Relaxed crystal structures

BaTiAs2 (P4/nmm), relaxed in r2SCAN:
{"group": "P4/nmm", "origin": 2, "cell": {"a": 4.874, "c": 9.377}, "sites": [["Ba", "2c", 0.25, 0.25, 0.3134], ["Ti", "2c", 0.25, 0.25, 0.9158], ["As", "2a", 0.75, 0.25, 0], ["As", "2c", 0.25, 0.25, 0.6651]]}

BaTiAs2 (R-3m), relaxed in r2SCAN:
{"group": "R-3m", "cell": {"a": 3.982, "c": 21.749}, "sites": [["Ba", "3a", 0, 0, 0], ["Ti", "3b", 0, 0, 0.5], ["As", "6c", 0, 0, 0.2289]]}

BaTiAs2 (C2/c), relaxed in r2SCAN:
{"group": "C2/c", "cell": {"a": 7.364, "b": 11.643, "c": 6.099, "beta": 114.53}, "sites": [["Ba", "4e", 0, 0.3562, 0.25], ["Ti", "4e", 0, 0.9897, 0.25], ["As", "8f", 0.2121, 0.1107, 0.123]]}

BaTiAs2 (I-4m2), relaxed in r2SCAN:
{"group": "I-4m2", "cell": {"a": 4.036, "c": 13.631}, "sites": [["Ba", "2a", 0, 0, 0], ["Ti", "2c", 0, 0.5, 0.25], ["As", "4e", 0, 0, 0.3552]]}

BaTiAs2 (Cccm), relaxed in r2SCAN:
{"group": "Cccm", "cell": {"a": 12.264, "b": 6.152, "c": 6.237}, "sites": [["Ba", "4f", 0.25, 0.75, 0], ["Ti", "4a", 0, 0, 0.25], ["As", "8l", 0.1036, 0.2316, 0]]}

BaTiAs2 (Cmce), relaxed in r2SCAN:
{"group": "Cmce", "cell": {"a": 7.145, "b": 14.202, "c": 9.491}, "sites": [["Ba", "8f", 0, 0.3284, 0.0583], ["Ti", "8f", 0, 0.0636, 0.1391], ["As", "8f", 0, 0.11, 0.8925], ["As", "8e", 0.25, 0.1516, 0.25]]}

BaTiAs2 (P21/m), relaxed in r2SCAN:
{"group": "P2_1/m", "cell": {"a": 8.28, "b": 3.926, "c": 7.003, "beta": 107.22}, "sites": [["Ba", "2e", 0.2986, 0.75, 0.1756], ["Ti", "2e", 0.1673, 0.25, 0.6254], ["As", "2e", 0.0133, 0.25, 0.2708], ["As", "2e", 0.3725, 0.75, 0.699]]}

CaTiAs2 (P4/nmm), relaxed in r2SCAN:
{"group": "P4/nmm", "origin": 2, "cell": {"a": 4.711, "c": 8.934}, "sites": [["Ca", "2c", 0.25, 0.25, 0.3196], ["Ti", "2c", 0.25, 0.25, 0.9056], ["As", "2a", 0.75, 0.25, 0], ["As", "2c", 0.25, 0.25, 0.6439]]}
